Relaxed structures: P-4m2 Si3Ge(112) [diamond structure (110)] on Pm-3m KMgF3(110)

1 cell of Si3Ge(112) on 2 of KMgF3(110), with [1-10] along [1-10]; the film is strained by +2.1% and +1.9% in the plane and −1.0% along its normal. The learned potential PET-MAD placed the film on the substrate, for up to three pairs of terminations. DFT then relaxed up to 6 Å on each side of the interface, with the rest of the substrate held and the rest of the film rigid, and the same atoms of each slab alone.

The interface (F42Ge12H4K14Mg14Si36), relaxed in r2SCAN+rVV10:
122
Lattice="0 5.5861 0 -7.9 0 0 0 0 57.6" pbc="T T F"
F -5.925 4.186 7.21
F -1.975 4.186 7.21
K -7.899 5.454 8.212
K -3.949 5.454 8.212
F -3.95 2.564 8.394
F 0 2.564 8.394
Mg -5.924 2.843 8.504
Mg -1.974 2.843 8.504
F -5.926 1.271 9.687
F -1.976 1.271 9.687
F -5.927 4.09 9.951
F -1.977 4.09 9.951
F -3.95 0.011 11.232
F 0 0.011 11.232
Mg -5.924 5.579 11.219
Mg -1.974 5.579 11.219
K -3.95 2.759 11.261
K 0 2.759 11.261
F -5.925 1.397 12.637
F -1.975 1.397 12.637
F -5.925 4.19 12.637
F -1.975 4.19 12.637
K -3.95 0 14.033
K 0 0 14.033
Mg -5.925 2.793 14.033
F -3.95 2.793 14.033
Mg -1.975 2.793 14.033
F 0 2.793 14.033
F -5.925 1.397 15.43
F -1.975 1.397 15.43
F -5.925 4.19 15.43
F -1.975 4.19 15.43
Mg -5.925 0 16.826
F -3.95 0 16.826
Mg -1.975 0 16.826
F 0 0 16.826
K -3.95 2.793 16.826
K 0 2.793 16.826
F -5.925 1.397 18.223
F -1.975 1.397 18.223
F -5.925 4.19 18.223
F -1.975 4.19 18.223
K -3.95 0 19.619
K 0 0 19.619
Mg -5.925 2.793 19.619
F -3.95 2.793 19.619
Mg -1.975 2.793 19.619
F 0 2.793 19.619
F -5.918 1.406 21.046
F -1.968 1.407 21.046
F -5.919 4.193 21.019
F -1.969 4.193 21.018
K -7.883 2.786 22.394
K -3.935 2.785 22.398
F -7.888 5.586 22.42
Mg -5.913 5.575 22.437
F -3.938 5.586 22.419
Mg -1.963 5.574 22.435
F -5.891 4.177 23.828
F -1.945 4.174 23.824
F -5.911 1.306 23.92
F -1.964 1.303 23.92
F -7.864 2.803 25.003
F -3.914 2.8 25.013
Mg -5.884 2.776 25.204
Mg -1.928 2.773 25.2
K -3.961 5.511 25.252
K -0.017 5.521 25.257
F -6.267 4.122 26.685
F -2.295 4.107 26.68
Ge -4.593 1.862 27.884
Si -0.61 1.903 27.928
Si -6.523 3.242 28.244
Si -2.55 3.199 28.228
Si -4.587 0.617 29.934
Si -0.589 0.607 29.896
Ge -2.595 4.843 29.938
Si -6.537 4.841 29.952
Si -4.556 2.014 31.843
Ge -0.607 2.008 31.848
Si -6.513 3.391 31.839
Si -2.6 3.39 31.864
Si -4.528 0.613 33.759
Si -0.635 0.587 33.788
Ge -6.524 4.816 33.781
Si -2.587 4.801 33.767
Ge -4.558 2.023 35.699
Si -0.621 2.008 35.686
Si -6.569 3.38 35.707
Si -2.562 3.406 35.678
Si -4.604 0.587 37.626
Si -0.597 0.613 37.597
Si -6.555 4.801 37.604
Ge -2.592 4.816 37.618
Si -4.59 2.008 39.523
Ge -0.626 2.023 39.537
Si -6.531 3.406 39.515
Si -2.638 3.38 39.544
Si -4.565 0.613 41.434
Si -2.624 4.801 41.442
Si -0.672 0.587 41.463
Ge -6.561 4.816 41.456
Ge -4.595 2.023 43.374
Si -0.658 2.008 43.361
Si -6.606 3.38 43.382
Si -2.599 3.406 43.353
Si -4.626 0.588 45.299
Si -0.619 0.603 45.26
Si -6.576 4.798 45.274
Ge -2.615 4.815 45.291
Si -4.598 2.014 47.182
Ge -0.637 2.014 47.206
Si -6.545 3.389 47.176
Si -2.643 3.371 47.211
Si -0.666 0.541 49.09
Si -4.571 0.597 49.06
Ge -6.551 4.832 49.075
Si -2.635 4.821 49.062
H -4.561 1.424 50.304
H -0.665 1.378 50.328
H -6.527 3.966 50.348
H -2.663 4.011 50.317

The strained slab of P-4m2 Si3Ge(112) [diamond structure (110)] alone (Ge12H4Si36), relaxed in r2SCAN+rVV10:
52
Lattice="0 5.5861 0 -7.9 0 0 0 0 35.84" pbc="T T F"
Ge -4.508 1.745 6.664
Si -0.513 1.922 6.92
Si -2.554 2.923 7.469
Si -6.411 2.983 7.492
Si -0.507 0.524 8.81
Si -4.507 0.614 8.847
Si -6.428 4.815 8.887
Ge -2.535 4.813 8.855
Ge -0.533 1.93 10.77
Si -4.478 1.954 10.782
Si -6.436 3.32 10.766
Si -2.524 3.32 10.793
Si -4.451 0.549 12.693
Si -0.558 0.522 12.722
Si -2.51 4.737 12.7
Ge -6.447 4.752 12.714
Si -0.544 1.944 14.619
Ge -4.481 1.959 14.633
Si -6.493 3.315 14.64
Si -2.486 3.342 14.611
Si -0.52 0.549 16.53
Si -6.479 4.737 16.538
Si -4.527 0.522 16.559
Ge -2.515 4.752 16.552
Si -6.454 3.342 18.449
Si -4.513 1.944 18.457
Ge -0.55 1.959 18.471
Si -2.561 3.315 18.478
Si -4.488 0.549 20.368
Si -0.595 0.522 20.397
Si -2.547 4.737 20.376
Ge -6.484 4.752 20.389
Si -0.581 1.944 22.294
Ge -4.518 1.959 22.308
Si -6.53 3.315 22.316
Si -2.523 3.342 22.287
Si -4.549 0.523 24.233
Si -0.542 0.539 24.194
Si -6.499 4.733 24.207
Ge -2.539 4.75 24.225
Si -4.521 1.95 26.116
Ge -0.56 1.95 26.139
Si -6.468 3.325 26.11
Si -2.566 3.306 26.144
Si -4.494 0.533 27.994
Si -0.589 0.476 28.024
Ge -6.474 4.768 28.009
Si -2.558 4.756 27.995
H -4.485 1.359 29.238
H -0.588 1.313 29.262
H -6.45 3.902 29.282
H -2.587 3.946 29.25
